Relaxed point defects in Al2SbAs (Pmn21)

Each is one defect in a periodic cell, named by the atoms that it adds and removes. Nearby atoms may have rearranged, and its site needn't be the most stable one. Unless it was free, the lattice is the bulk crystal's, which may come from another functional.

One As vacancy (Al32As15Sb16, charge -3), loosely relaxed in r2SCAN+rVV10:
63
Lattice="-8.3286 0 6.8577 8.3286 0 6.8577 0 14.4617 0" pbc="T T T"
Al 0.003 0.641 0.034
Al -0.003 8.01 0.268
Sb -1.868 11.062 2.64
Sb 1.868 11.08 2.643
Sb 0.002 0.746 2.655
As -2.053 4.54 2.695
As 2.049 4.549 2.695
Al -0.007 8.519 2.874
Al -4.105 3.307 3.434
Al 0 3.329 3.416
Al 4.105 3.319 3.435
Al -2.04 13.668 3.363
Al 2.053 13.679 3.361
Al -4.133 10.06 3.542
Al 4.128 10.064 3.541
Al -1.993 6.952 3.611
Al 1.989 6.965 3.612
As 0.002 10.001 5.881
As -4.156 10.101 6.041
As 4.158 10.102 6.04
Sb -2.082 13.706 6.01
Sb 2.087 13.707 6.009
Sb -4.171 3.184 6.097
Sb 0.002 3.169 6.081
Sb 4.173 3.184 6.098
As -6.277 6.801 6.123
As 6.275 6.802 6.122
Sb -6.237 13.752 6.058
Sb 6.245 13.75 6.057
As -2.094 6.741 6.171
As 2.094 6.741 6.172
Al 0.003 0.612 6.824
Al -2.004 11.133 6.78
Al 2.008 11.134 6.779
Al -4.14 0.635 6.866
Al 4.147 0.633 6.864
Al -6.231 11.202 6.87
Al 6.236 11.199 6.866
Al -4.165 7.822 7.023
Al 4.164 7.824 7.023
Al 0.001 7.852 7.037
Al -6.255 4.527 7.064
Al -2.083 4.473 7.07
Al 2.085 4.472 7.072
Al 6.256 4.527 7.064
Sb -2.115 11.36 9.427
Sb 2.11 11.356 9.428
Sb 0.002 0.747 9.464
Sb 4.209 0.737 9.494
Sb -4.204 0.752 9.497
As -4.117 7.755 9.547
As 4.114 7.752 9.547
As -2.085 4.393 9.552
As 2.086 4.387 9.555
As 0 7.76 9.557
Al -0.001 3.269 10.305
Al -2.093 13.863 10.29
Al 2.094 13.859 10.291
Al -0.003 10.095 10.379
Al -2.072 6.714 10.455
Al 2.071 6.711 10.457
As 0.003 10.195 12.807
Sb 0.001 3.182 12.96

One As vacancy (Al32As15Sb16, charge +1), loosely relaxed in r2SCAN+rVV10:
63
Lattice="-8.3286 0 6.8577 8.3286 0 6.8577 0 14.4617 0" pbc="T T T"
Al 0.002 7.834 0.199
Sb 0.003 0.742 2.574
As -2.073 4.389 2.636
As 2.08 4.388 2.635
Sb -2.03 11.302 2.749
Sb 2.035 11.3 2.747
As 0.004 7.851 2.789
Al 0.003 3.263 3.39
Al -2.075 13.873 3.422
Al 2.08 13.87 3.422
Al -2.068 6.678 3.547
Al 2.076 6.678 3.545
Al -4.205 10.019 3.545
Al 4.209 10.018 3.546
Al 0.004 10.071 4.082
Sb -4.155 3.146 6.049
Sb 0.005 3.149 6.04
Sb 4.164 3.148 6.046
As -4.206 10.078 6.043
As 4.209 10.075 6.045
Sb -6.237 13.687 6.024
Sb -2.042 13.708 6.031
Sb 2.046 13.7 6.032
Sb 6.239 13.692 6.025
As -6.27 6.73 6.105
As 6.279 6.731 6.105
As -2.094 6.767 6.072
As 2.105 6.767 6.07
Al -2.04 11.126 6.665
Al 2.037 11.114 6.668
Al -4.165 0.598 6.855
Al 0.004 0.637 6.885
Al 4.164 0.599 6.854
Al -6.275 11.198 6.916
Al 6.275 11.199 6.918
Al -6.246 4.433 7.018
Al 6.255 4.432 7.019
Al -2.059 4.459 7.015
Al 2.069 4.46 7.015
Al -4.186 7.802 6.984
Al 0.008 7.785 6.976
Al 4.195 7.8 6.985
Sb -2.036 11.283 9.356
Sb 2.036 11.282 9.359
Sb -4.153 0.738 9.469
Sb 0.001 0.749 9.497
Sb 4.155 0.738 9.468
As -2.072 4.39 9.49
As 2.08 4.389 9.49
As -4.164 7.728 9.512
As 4.172 7.728 9.513
As 0.004 7.763 9.502
Al -2.072 13.805 10.24
Al 2.075 13.805 10.239
Al -4.158 3.28 10.257
Al 0.003 3.284 10.268
Al 4.165 3.28 10.259
Al -2.079 6.674 10.406
Al 2.088 6.674 10.408
Al 0.001 10.029 10.472
Sb 0.004 3.143 12.906
As 0 10.091 12.944
Al 0.003 0.605 13.67

One As vacancy (Al32As15Sb16, charge -1), relaxed in r2SCAN+rVV10:
63
Lattice="-8.3286 0 6.8577 8.3286 0 6.8577 0 14.4617 0" pbc="T T T"
Al -0.025 7.853 0.228
Sb 0.018 0.735 2.599
As -2.08 4.416 2.647
Sb 2.173 11.378 2.599
As 2.068 4.422 2.664
As 0.004 7.921 2.825
Sb -1.912 11.256 2.787
Al -0.007 3.268 3.402
Al 2.137 13.897 3.425
Al -4.176 10.049 3.509
Al -2.04 13.817 3.491
Al -2.086 6.719 3.572
Al 2.043 6.726 3.609
Al 4.25 10.048 3.576
Al 0.306 10.205 4.102
As -4.169 10.041 6.019
Sb -6.217 13.679 5.958
Sb 2.119 13.723 6.041
Sb 6.257 13.71 6.049
Sb -4.182 3.046 6.068
Sb -0.032 3.119 6.054
Sb 4.103 3.214 6.067
As -6.334 6.688 6.112
As -2.182 6.681 6.085
As 6.224 6.76 6.131
As 1.89 6.928 6.134
As 4.25 10.116 6.067
Sb -1.966 13.41 6.097
Al 1.929 11.046 6.352
Al -4.064 0.456 6.816
Al -8.293 0.591 6.829
Al -0.012 0.561 6.839
Al -1.817 10.619 6.795
Al -6.185 11.191 6.835
Al 4.188 0.653 6.867
Al 6.328 11.195 6.94
Al -6.266 4.396 7.035
Al -2.119 4.411 7.019
Al 6.221 4.462 7.023
Al 1.982 4.57 7.004
Al -4.251 7.765 6.957
Al 4.097 7.832 6.973
Al -0.364 8.189 6.98
Sb 2.045 11.24 9.204
Sb -4.12 0.772 9.436
Sb -2.015 11.307 9.418
Sb 0.017 0.744 9.466
Sb 4.2 0.722 9.493
As -2.081 4.411 9.507
As 2.069 4.403 9.492
As 4.142 7.736 9.509
As -4.194 7.752 9.52
As -0.047 7.782 9.517
Al 2.09 13.753 10.158
Al -4.162 3.298 10.265
Al -0.003 3.277 10.266
Al 4.16 3.279 10.274
Al -2.063 13.824 10.266
Al -2.1 6.71 10.433
Al 2.038 6.696 10.408
Al 0.042 10.048 10.472
Sb -0.033 3.134 12.918
As 0.056 10.102 12.947

One As vacancy (Al32As15Sb16, charge -2, atomic moments summing to 0.4 μB), loosely relaxed in r2SCAN+rVV10:
63
Lattice="-8.3286 0 6.8577 8.3286 0 6.8577 0 14.4617 0" pbc="T T T"
Al -0.013 7.864 0.24
Sb 0.015 0.734 2.606
Sb 2.085 11.34 2.632
As -2.077 4.424 2.655
As 2.069 4.43 2.665
Sb -1.992 11.297 2.705
As -0.005 7.939 2.834
Al -0.004 3.27 3.406
Al 2.122 13.861 3.448
Al -4.196 10.06 3.534
Al -2.066 13.833 3.478
Al -2.075 6.731 3.597
Al 2.049 6.743 3.61
Al 4.226 10.066 3.555
Al 0.119 10.248 4.157
As -4.16 10.064 6.035
As 4.212 10.105 6.05
Sb -6.219 13.69 5.979
Sb 6.257 13.714 6.013
Sb -4.159 3.08 6.066
Sb -0.012 3.118 6.057
Sb 4.121 3.169 6.066
As -6.298 6.706 6.13
As -2.08 6.749 6.115
As 6.248 6.742 6.136
As 1.949 6.882 6.135
Sb -1.99 13.456 6.085
Sb 2.089 13.602 6.064
Al 1.802 10.842 6.44
Al -1.721 10.617 6.622
Al -4.07 0.492 6.816
Al 0.007 0.549 6.817
Al -8.303 0.59 6.835
Al 4.148 0.593 6.841
Al -6.197 11.188 6.855
Al 6.272 11.2 6.894
Al -6.249 4.413 7.036
Al 6.229 4.445 7.029
Al -2.088 4.457 7.008
Al 2.019 4.544 7.002
Al -4.194 7.782 6.96
Al 4.13 7.823 6.969
Al -0.179 8.313 7.004
Sb -2.023 11.283 9.336
Sb 2.037 11.252 9.258
Sb 0.014 0.742 9.449
Sb -4.139 0.756 9.443
Sb 4.182 0.735 9.472
As -2.08 4.411 9.505
As 2.072 4.41 9.498
As 4.151 7.744 9.519
As -4.179 7.753 9.523
As -0.023 7.777 9.544
Al -2.062 13.795 10.225
Al 2.086 13.764 10.185
Al -4.162 3.29 10.264
Al -0.002 3.273 10.261
Al 4.16 3.282 10.268
Al -2.082 6.711 10.441
Al 2.05 6.705 10.432
Al 0.014 10.054 10.481
Sb -0.014 3.135 12.919
As 0.03 10.116 12.954

One Sb vacancy (Al32As16Sb15, charge +3), relaxed in r2SCAN+rVV10:
63
Lattice="-8.3286 0 6.8577 8.3286 0 6.8577 0 14.4617 0" pbc="T T T"
Al -0.001 7.786 0.135
As -2.127 4.404 2.611
As 2.123 4.406 2.611
Sb -2.063 11.205 2.585
Sb 2.052 11.205 2.584
As -0.004 7.72 2.666
Al -4.183 3.317 3.457
Al 4.178 3.318 3.457
Al -2.436 13.577 3.52
Al 2.425 13.578 3.516
Al -0.002 3.767 3.553
Al -2.102 6.703 3.57
Al 2.096 6.704 3.57
Al -4.19 9.978 3.593
Al 4.18 9.98 3.595
Al -0.005 9.968 3.661
Sb -4.148 3.168 6.077
Sb 0.002 3.157 6.084
Sb 4.151 3.168 6.077
As -6.248 6.745 6.087
As -2.08 6.733 6.09
As 2.078 6.733 6.09
As 6.246 6.745 6.087
As -4.149 10.064 6.059
As 0 10.072 6.11
As 4.147 10.065 6.061
Sb -6.174 13.686 6.114
Sb -2.051 13.703 6.059
Sb 2.069 13.702 6.059
Sb 6.184 13.686 6.117
Al 0.009 0.635 6.838
Al -4.119 0.656 6.842
Al 4.132 0.657 6.843
Al -6.246 11.122 6.799
Al 6.245 11.122 6.8
Al -2.085 11.16 6.86
Al 2.083 11.16 6.863
Al -6.221 4.477 6.998
Al -2.087 4.472 7.042
Al 2.089 4.472 7.043
Al 6.222 4.478 6.998
Al -4.16 7.784 6.985
Al -0.001 7.78 6.998
Al 4.157 7.783 6.985
Sb -0.007 0.735 9.474
Sb -4.2 0.807 9.455
Sb 4.189 0.805 9.456
As -2.078 4.389 9.514
As 2.072 4.388 9.514
As -4.148 7.717 9.506
As -0.004 7.734 9.513
As 4.141 7.715 9.506
Sb -2.1 11.319 9.498
Sb 2.086 11.317 9.501
Al -0.003 3.281 10.281
Al -2.116 13.833 10.318
Al 2.104 13.833 10.317
Al -2.07 6.68 10.424
Al 2.063 6.679 10.424
Al -0.007 10.014 10.43
As -0.001 10.059 12.903
Sb 0.001 3.192 12.964
Al 0.006 0.606 13.227

One Sb vacancy (Al32As16Sb15, charge -3), relaxed in r2SCAN+rVV10:
63
Lattice="-8.3286 0 6.8577 8.3286 0 6.8577 0 14.4617 0" pbc="T T T"
Al -0.009 7.799 0.106
Al 0.252 0.764 0.891
As 1.933 4.239 2.647
As -2.113 4.322 2.629
As -0.026 7.714 2.647
Sb 2.058 11.333 2.64
Sb -2.028 11.541 2.716
Al -0.246 2.602 3.073
Al 1.395 13.961 3.078
Al -1.326 14.37 3.393
Al -2.089 6.603 3.53
Al 2.035 6.558 3.519
Al -0.041 10.025 3.552
Al 4.151 10.049 3.597
Al -4.086 10.102 3.562
Sb 2.031 13.765 5.843
Sb -0.012 3.052 5.876
Sb -4.196 3.105 6.041
Sb 4.165 3.122 6.031
Sb -2.071 13.759 5.973
As -6.244 6.721 6.08
As -2.081 6.684 6.08
As 2.077 6.703 6.072
As 6.24 6.707 6.067
As -4.139 10.092 6.07
As -0.008 10.083 6.07
As 4.187 10.129 6.093
Sb -6.336 13.783 6.106
Sb 6.481 13.883 6.294
Al 4.159 0.565 6.847
Al -6.226 11.23 6.843
Al 2.067 11.273 6.797
Al -4.153 0.564 6.924
Al 0.007 0.598 6.917
Al -2.05 4.349 6.949
Al 2.026 4.372 6.947
Al -2.071 11.263 6.851
Al 6.279 11.283 6.923
Al -6.269 4.42 7.03
Al 6.255 4.404 7.01
Al -4.157 7.795 6.974
Al -0.004 7.789 6.966
Al 4.165 7.81 6.97
Sb 0.052 0.718 9.519
Sb 4.384 0.671 9.49
As -2.11 4.315 9.463
As 2.036 4.364 9.463
As -4.199 7.721 9.522
As -0.016 7.745 9.513
As 4.178 7.764 9.517
Sb -2.087 11.394 9.534
Sb 2.092 11.351 9.477
Sb -4.365 0.617 9.566
Al -4.25 3.201 10.211
Al 4.123 3.215 10.217
Al -0.022 3.246 10.317
Al -2.104 6.619 10.38
Al 2.083 6.659 10.389
Al -0.004 10.055 10.445
Al 2.213 13.879 10.353
Al -2.087 13.936 10.473
As 0.003 10.099 12.936
Sb 0.009 3.052 12.967

One Sb vacancy (Al32As16Sb15, charge +1), loosely relaxed in r2SCAN+rVV10:
63
Lattice="-8.3286 0 6.8577 8.3286 0 6.8577 0 14.4617 0" pbc="T T T"
Al -0.002 7.793 0.104
Al -0.003 0.425 0.634
As -2.142 4.394 2.631
As 2.139 4.396 2.632
As -0.002 7.693 2.65
Sb -2.035 11.313 2.593
Sb 2.028 11.312 2.592
Al -1.612 13.915 3.112
Al 1.612 13.912 3.114
Al -4.171 3.202 3.439
Al 4.168 3.202 3.438
Al -0.001 3.713 3.552
Al -2.105 6.695 3.574
Al 2.102 6.697 3.574
Al -0.003 9.969 3.582
Al -4.178 10.075 3.562
Al 4.174 10.078 3.563
Sb -2.017 13.767 5.813
Sb 2.018 13.766 5.812
As -4.15 10.08 6.041
As 4.148 10.08 6.042
Sb -4.163 3.137 6.092
Sb 0 3.103 6.088
Sb 4.161 3.136 6.091
As -6.252 6.715 6.083
As -2.08 6.707 6.107
As 2.077 6.708 6.106
As 6.249 6.714 6.083
As -0.001 10.068 6.063
Sb -6.288 13.732 6.174
Sb 6.287 13.731 6.172
Al -4.1 0.593 6.83
Al 4.1 0.593 6.83
Al -6.248 11.15 6.81
Al 6.246 11.15 6.811
Al -2.069 11.254 6.755
Al 2.067 11.253 6.756
Al 0 0.561 6.894
Al -6.27 4.428 7.004
Al 6.268 4.428 7.004
Al -4.163 7.792 6.973
Al -0.002 7.79 6.99
Al 4.161 7.791 6.973
Al -2.081 4.424 7.06
Al 2.08 4.424 7.06
Sb -2.084 11.38 9.441
Sb 2.08 11.379 9.442
Sb -4.315 0.664 9.476
Sb -0.001 0.718 9.506
Sb 4.312 0.665 9.477
As -0.002 7.726 9.508
As -4.159 7.772 9.507
As 4.154 7.769 9.507
As -2.065 4.34 9.563
As 2.062 4.338 9.563
Al -0.001 3.196 10.413
Al -2.088 6.667 10.415
Al 2.083 6.666 10.416
Al -0.002 10.038 10.384
Al -2.123 13.859 10.378
Al 2.122 13.859 10.38
As -0.001 10.068 12.868
Sb -0.001 2.944 13.149

One Sb vacancy (Al32As16Sb15, charge -1), loosely relaxed in r2SCAN+rVV10:
63
Lattice="-8.3286 0 6.8577 8.3286 0 6.8577 0 14.4617 0" pbc="T T T"
Al -0.001 7.803 0.094
Al 0.003 0.931 1.016
As -2.088 4.351 2.596
As 2.09 4.354 2.594
As -0.002 7.678 2.637
Sb -2.056 11.277 2.661
Sb 2.046 11.281 2.661
Al 0.004 2.962 2.973
Al -1.447 13.834 3.239
Al 1.434 13.839 3.236
Al -2.077 6.624 3.536
Al 2.075 6.625 3.536
Al -0.003 9.942 3.6
Al -4.176 10.043 3.609
Al 4.168 10.047 3.61
Sb 0.001 3.04 5.797
Sb -2.036 13.761 5.911
Sb 2.032 13.762 5.907
Sb -4.184 3.123 6.022
Sb 4.187 3.124 6.022
As -6.24 6.748 6.045
As 6.238 6.747 6.045
As -2.082 6.712 6.072
As 2.079 6.712 6.072
As -4.166 10.128 6.096
As -0.002 10.082 6.103
As 4.163 10.128 6.097
Sb -6.439 13.873 6.322
Sb 6.441 13.876 6.322
Al -2.07 11.268 6.84
Al 2.066 11.268 6.839
Al -4.139 0.592 6.88
Al -0.001 0.626 6.907
Al 4.138 0.592 6.877
Al -2.034 4.369 6.901
Al 2.036 4.369 6.902
Al -6.27 11.243 6.872
Al 6.266 11.245 6.872
Al -6.247 4.464 6.976
Al 6.25 4.463 6.978
Al -4.166 7.812 6.971
Al -0.001 7.781 6.976
Al 4.164 7.811 6.97
As -2.069 4.319 9.432
As 2.067 4.319 9.434
Sb -4.398 0.609 9.538
Sb 4.391 0.609 9.535
Sb -0.002 0.731 9.52
As -4.178 7.745 9.511
As -0.002 7.734 9.505
As 4.174 7.741 9.509
Sb -2.092 11.405 9.535
Sb 2.084 11.403 9.535
Al -4.182 3.191 10.204
Al 4.182 3.191 10.204
Al -0.001 3.254 10.302
Al -2.094 6.63 10.364
Al 2.09 6.629 10.364
Al -0.004 10.045 10.432
Al -2.127 13.919 10.489
Al 2.124 13.918 10.49
As -0.003 10.101 12.918
Sb 0.001 3.103 12.962

One Sb vacancy (Al32As16Sb15, charge -2, atomic moments summing to 0.4 μB), relaxed in r2SCAN+rVV10:
63
Lattice="-8.3286 0 6.8577 8.3286 0 6.8577 0 14.4617 0" pbc="T T T"
Al 0 7.804 0.087
Al -0.006 0.781 1.418
As -2.085 4.356 2.617
As 2.086 4.358 2.616
As -0.002 7.705 2.635
Sb -2.068 11.307 2.633
Sb 2.06 11.31 2.633
Al 0.003 2.949 3.04
Al -1.649 13.935 3.137
Al 1.64 13.938 3.142
Al -2.084 6.631 3.53
Al 2.081 6.632 3.53
Al -0.003 9.987 3.577
Al -4.175 10.055 3.577
Al 4.168 10.056 3.577
Sb 0.001 3.059 5.832
Sb -2.026 13.775 5.847
Sb 2.026 13.774 5.85
Sb -4.18 3.113 6.035
Sb 4.186 3.113 6.037
As -6.244 6.721 6.056
As -2.08 6.702 6.073
As 2.081 6.7 6.073
As 6.244 6.722 6.056
As -4.162 10.114 6.068
As -0.001 10.085 6.082
As 4.159 10.114 6.069
Sb -6.467 13.867 6.324
Sb 6.465 13.865 6.32
Al -4.14 0.556 6.842
Al 4.14 0.556 6.844
Al 6.254 11.25 6.836
Al -6.257 11.251 6.836
Al -2.073 11.285 6.801
Al 2.07 11.284 6.803
Al -0.001 0.621 6.884
Al -2.036 4.365 6.932
Al 2.04 4.362 6.933
Al -6.273 4.423 6.991
Al 6.277 4.424 6.992
Al -4.164 7.803 6.963
Al 0.001 7.786 6.965
Al 4.163 7.803 6.963
Sb -4.239 0.637 9.509
Sb 4.228 0.637 9.511
Sb -0.006 0.739 9.5
As -2.048 4.33 9.466
As 2.044 4.328 9.467
As -4.166 7.746 9.505
As -0.001 7.741 9.496
As 4.162 7.745 9.504
Sb -2.088 11.416 9.507
Sb 2.079 11.416 9.509
Al -4.168 3.21 10.216
Al 4.167 3.211 10.215
Al -0.003 3.236 10.387
Al -2.084 6.637 10.372
Al 2.082 6.634 10.373
Al -0.004 10.052 10.407
Al -2.078 13.914 10.504
Al 2.066 13.916 10.506
As -0.001 10.097 12.897
Sb 0.002 2.97 13.067

One Sb vacancy (Al32As16Sb15, charge -4, atomic moments summing to 0.3 μB), relaxed in r2SCAN+rVV10:
63
Lattice="-8.3286 0 6.8577 8.3286 0 6.8577 0 14.4617 0" pbc="T T T"
Al -0.002 7.796 0.112
Al 0.112 0.693 0.928
As 1.958 4.241 2.657
As -2.038 4.277 2.65
As -0.013 7.728 2.652
Sb 2.051 11.443 2.662
Sb -2.041 11.528 2.695
Al -0.123 2.47 3.102
Al 1.38 14.177 3.139
Al -1.327 14.402 3.269
Al -2.074 6.576 3.519
Al 2.048 6.556 3.513
Al -0.021 10.057 3.536
Al -4.088 10.094 3.559
Al 4.114 10.074 3.576
Sb 0 3.069 5.897
Sb -2.064 13.765 5.914
Sb 2.044 13.771 5.866
Sb -4.179 3.102 6.044
Sb 4.17 3.114 6.042
As -6.244 6.701 6.088
As -2.079 6.683 6.079
As 2.078 6.69 6.076
As 6.244 6.697 6.081
As -4.149 10.096 6.071
As -0.004 10.087 6.061
As 4.171 10.112 6.081
Sb -6.371 13.798 6.129
Sb 6.432 13.839 6.21
Al -2.07 11.277 6.831
Al 2.068 11.279 6.805
Al -4.153 0.547 6.902
Al -0.003 0.598 6.907
Al 4.157 0.552 6.867
Al -6.232 11.248 6.864
Al 6.258 11.267 6.902
Al -6.269 4.388 7.038
Al -2.039 4.351 6.968
Al 2.032 4.363 6.974
Al 6.268 4.385 7.03
Al -4.157 7.796 6.971
Al -0.002 7.793 6.96
Al 4.161 7.801 6.97
Sb -4.346 0.648 9.54
Sb 0.015 0.714 9.511
Sb 4.347 0.669 9.505
As -2.096 4.338 9.476
As 2.056 4.359 9.48
As -4.195 7.736 9.521
As -0.009 7.747 9.515
As 4.183 7.751 9.519
Sb -2.092 11.372 9.511
Sb 2.088 11.354 9.485
Al -4.223 3.217 10.218
Al 4.161 3.219 10.218
Al -0.015 3.242 10.33
Al -2.1 6.635 10.39
Al 2.088 6.651 10.396
Al -0.004 10.057 10.449
Al -2.128 13.916 10.424
Al 2.171 13.893 10.368
As 0.004 10.094 12.94
Sb 0.004 3.016 12.978

One Al vacancy (Al31As16Sb16, charge -3), relaxed in r2SCAN+rVV10:
63
Lattice="-8.3286 0 6.8577 8.3286 0 6.8577 0 14.4617 0" pbc="T T T"
Al 0.001 7.816 0.106
Sb -0.005 0.75 2.289
As -2.066 4.362 2.627
As 2.058 4.362 2.627
Sb -2.087 11.362 2.606
Sb 2.081 11.361 2.606
As -0.002 7.743 2.655
Al -0.004 3.145 3.401
Al -1.977 13.932 3.421
Al 1.967 13.932 3.421
Al -2.08 6.64 3.541
Al 2.075 6.639 3.54
Al -4.149 10.054 3.581
Al -0.003 10.055 3.55
Al 4.144 10.054 3.581
Sb -2.091 13.736 6.041
Sb 2.097 13.737 6.041
Sb -4.184 3.107 6.069
Sb 0.001 3.135 6.058
Sb 4.186 3.108 6.069
As -6.253 6.711 6.086
As -2.084 6.703 6.089
As 2.087 6.705 6.089
As 6.254 6.712 6.086
As -4.155 10.083 6.068
As 0.003 10.08 6.055
As 4.162 10.086 6.069
Sb -6.556 13.851 6.184
Sb 6.569 13.855 6.183
Al -4.277 0.515 6.827
Al 4.284 0.516 6.825
Al -2.075 11.213 6.842
Al 2.08 11.214 6.841
Al -6.225 11.311 6.778
Al 6.233 11.314 6.778
Al 0.003 0.603 6.893
Al -6.342 4.38 6.968
Al -2.098 4.4 7.02
Al 2.099 4.402 7.022
Al 6.344 4.38 6.968
Al -4.173 7.793 6.974
Al 0.001 7.79 6.971
Al 4.175 7.795 6.974
Sb -4.167 0.703 9.473
Sb -0.007 0.739 9.487
Sb 4.156 0.703 9.472
As -2.089 4.37 9.504
As 2.08 4.37 9.505
As -4.173 7.748 9.518
As -0.003 7.743 9.512
As 4.168 7.749 9.518
Sb -2.083 11.35 9.501
Sb 2.077 11.352 9.501
Al -4.185 3.239 10.263
Al 4.176 3.239 10.262
Al -0.005 3.267 10.378
Al -2.089 6.657 10.407
Al 2.084 6.657 10.406
Al -2.09 13.87 10.444
Al 2.079 13.872 10.442
Al -0.002 10.038 10.455
As 0.003 10.102 12.935
Sb 0.001 2.896 12.997

One Al vacancy (Al31As16Sb16, charge -2, atomic moments summing to 0.5 μB), relaxed in r2SCAN+rVV10:
63
Lattice="-8.3286 0 6.8577 8.3286 0 6.8577 0 14.4617 0" pbc="T T T"
Al 0 7.785 0.114
Sb -0.007 0.75 2.273
As -2.065 4.363 2.623
As 2.059 4.363 2.623
Sb -2.084 11.359 2.619
Sb 2.078 11.358 2.618
As -0.002 7.739 2.66
Al -0.004 3.15 3.384
Al -1.967 13.922 3.423
Al 1.959 13.921 3.419
Al -2.082 6.639 3.545
Al 2.078 6.639 3.545
Al -4.155 10.048 3.584
Al -0.003 10.045 3.563
Al 4.15 10.047 3.585
Sb 0.002 3.141 6.045
Sb -2.152 13.748 6.042
Sb 2.157 13.748 6.039
Sb -4.202 3.128 6.072
Sb 4.205 3.128 6.071
As -6.24 6.718 6.092
As -2.085 6.705 6.09
As 2.085 6.705 6.09
As 6.241 6.716 6.092
As -4.17 10.096 6.071
As 0 10.086 6.061
As 4.17 10.095 6.071
Sb -6.594 13.803 6.129
Sb 6.605 13.804 6.136
Al -2.083 11.219 6.836
Al 2.083 11.218 6.835
Al -6.261 11.262 6.804
Al 6.26 11.264 6.804
Al -4.334 0.568 6.864
Al 0.002 0.602 6.858
Al 4.34 0.567 6.861
Al -6.355 4.395 6.971
Al -2.095 4.4 7.025
Al 2.098 4.4 7.025
Al 6.359 4.392 6.971
Al -4.167 7.801 6.981
Al 0 7.79 6.978
Al 4.168 7.799 6.981
Sb -4.176 0.711 9.497
Sb 4.17 0.713 9.494
Sb -0.004 0.774 9.464
As -2.085 4.371 9.508
As 2.081 4.372 9.508
As -4.169 7.746 9.521
As -0.002 7.736 9.515
As 4.166 7.746 9.522
Sb -2.083 11.341 9.494
Sb 2.076 11.34 9.493
Al -4.183 3.257 10.268
Al 4.178 3.257 10.269
Al -0.001 3.291 10.395
Al -2.088 6.657 10.415
Al 2.084 6.657 10.415
Al -0.004 10.028 10.449
Al -2.058 13.865 10.391
Al 2.055 13.865 10.385
As -0.001 10.065 12.93
Sb 0.005 2.892 12.997

One interstitial As atom (Al32As17Sb16, charge +1), loosely relaxed in r2SCAN+rVV10:
65
Lattice="-8.3286 0 6.8577 8.3286 0 6.8577 0 14.4617 0" pbc="T T T"
Al 0.003 7.803 0.214
Sb -0.015 0.699 2.603
As -2.084 4.4 2.617
Sb -2.083 11.289 2.606
Sb 2.073 11.327 2.624
As 2.092 4.404 2.686
As 0.013 7.741 2.726
Al -0.019 3.24 3.276
Al 4.161 3.28 3.448
Al -2.082 13.79 3.43
Al 2.103 13.854 3.405
Al -2.083 6.667 3.565
Al 2.089 6.69 3.62
Al -4.166 10.039 3.611
Al 0 10.037 3.612
Al 4.146 10.052 3.611
Sb -4.359 3.025 5.898
Sb 0.196 3.019 5.896
Sb -6.305 13.616 6.014
Sb -2.074 13.589 6.029
Sb 2.158 13.61 6.009
Sb 6.253 13.72 5.991
Sb 4.121 3.107 6.091
As -6.257 6.741 6.144
As -2.079 6.748 6.117
As 2.098 6.739 6.144
As -4.161 10.048 6.083
As 0.005 10.047 6.084
As 4.18 10.045 6.083
As 6.25 6.757 6.226
Al -4.211 0.474 6.778
Al 0.068 0.47 6.776
Al -6.258 11.125 6.847
Al 2.103 11.122 6.848
Al 6.251 11.191 6.821
Al -8.325 0.568 6.855
Al 4.173 0.567 6.855
Al -2.078 11.107 6.864
Al 6.249 4.42 6.992
Al -4.175 7.797 7.047
Al 0.018 7.795 7.048
As -2.081 2.392 7.123
Al -6.243 4.493 7.093
Al 2.079 4.489 7.092
Al 4.167 7.801 7.072
Al -2.093 4.717 7.403
Sb -4.163 0.776 9.408
Sb -0.003 0.776 9.406
Sb 4.177 0.696 9.461
As 2.071 4.404 9.543
Sb -2.082 11.31 9.501
Sb 2.088 11.33 9.483
As 4.151 7.742 9.584
As -4.169 7.76 9.575
As 0.005 7.76 9.575
As -2.085 4.561 9.81
Al 4.181 3.238 10.134
Al -2.082 13.859 10.23
Al 0 3.281 10.303
Al 2.059 13.856 10.267
Al 2.076 6.69 10.477
Al 0.018 10.051 10.469
Al -2.082 6.836 10.603
Sb 0.048 3.108 12.946
As -0.007 10.047 12.94

One interstitial As atom (Al32As17Sb16, charge +3), loosely relaxed in r2SCAN+rVV10:
65
Lattice="-8.3286 0 6.8577 8.3286 0 6.8577 0 14.4617 0" pbc="T T T"
Al -0.002 7.798 0.124
As -2.082 4.408 2.619
As 2.011 4.436 2.591
As -0.014 7.763 2.637
Sb 2.095 11.312 2.63
Sb -2.084 11.382 2.571
Sb 0.023 0.776 2.656
Al -4.136 3.306 3.405
Al -0.027 3.307 3.403
Al 4.068 3.37 3.36
Al -2.083 13.879 3.427
Al -2.081 6.695 3.542
Al 2.063 6.713 3.533
Al -4.154 10.042 3.547
Al -0.014 10.043 3.546
Al 2.029 13.791 3.539
Al 4.116 9.955 3.594
Sb -4.157 3.182 6.045
Sb 0.001 3.183 6.044
Sb 4.165 3.163 6.026
As -4.156 10.08 6.03
As -0.002 10.079 6.029
Sb -2.076 13.693 6.04
As -2.08 6.745 6.066
As -6.248 6.764 6.053
As 2.09 6.764 6.055
As 6.249 6.754 6.072
As 4.138 10.088 6.052
Sb -6.199 13.725 6.142
Sb 2.046 13.729 6.142
Sb 6.255 13.791 6.065
Al -4.091 0.67 6.818
Al -0.063 0.674 6.818
Al 6.248 11.071 6.799
Al -2.078 11.152 6.787
Al 2.054 11.178 6.85
Al -8.255 0.649 6.916
Al 4.105 0.648 6.916
Al -6.213 11.176 6.851
Al -6.215 4.509 6.988
Al -2.079 4.478 6.998
Al 2.057 4.508 6.991
Al 6.249 4.487 7.011
Al -4.153 7.799 6.958
Al -0.006 7.799 6.959
Al 4.172 7.799 6.982
Sb -2.084 11.107 9.434
Sb -4.214 0.728 9.49
Sb 0.048 0.724 9.49
Sb 4.14 0.776 9.514
As -2.082 4.364 9.489
As 2.154 4.434 9.452
As -4.161 7.696 9.485
As -0.002 7.697 9.486
As 4.179 7.761 9.495
Sb 2.065 11.313 9.488
Al -2.083 13.588 10.135
Al 0.095 3.368 10.22
Al -2.081 6.678 10.421
Al 2.102 6.713 10.39
Al 2.135 13.79 10.396
Al 0.046 9.956 10.452
As -2.08 1.557 11.21
Sb 0.006 3.163 12.886
As 0.031 10.088 12.911
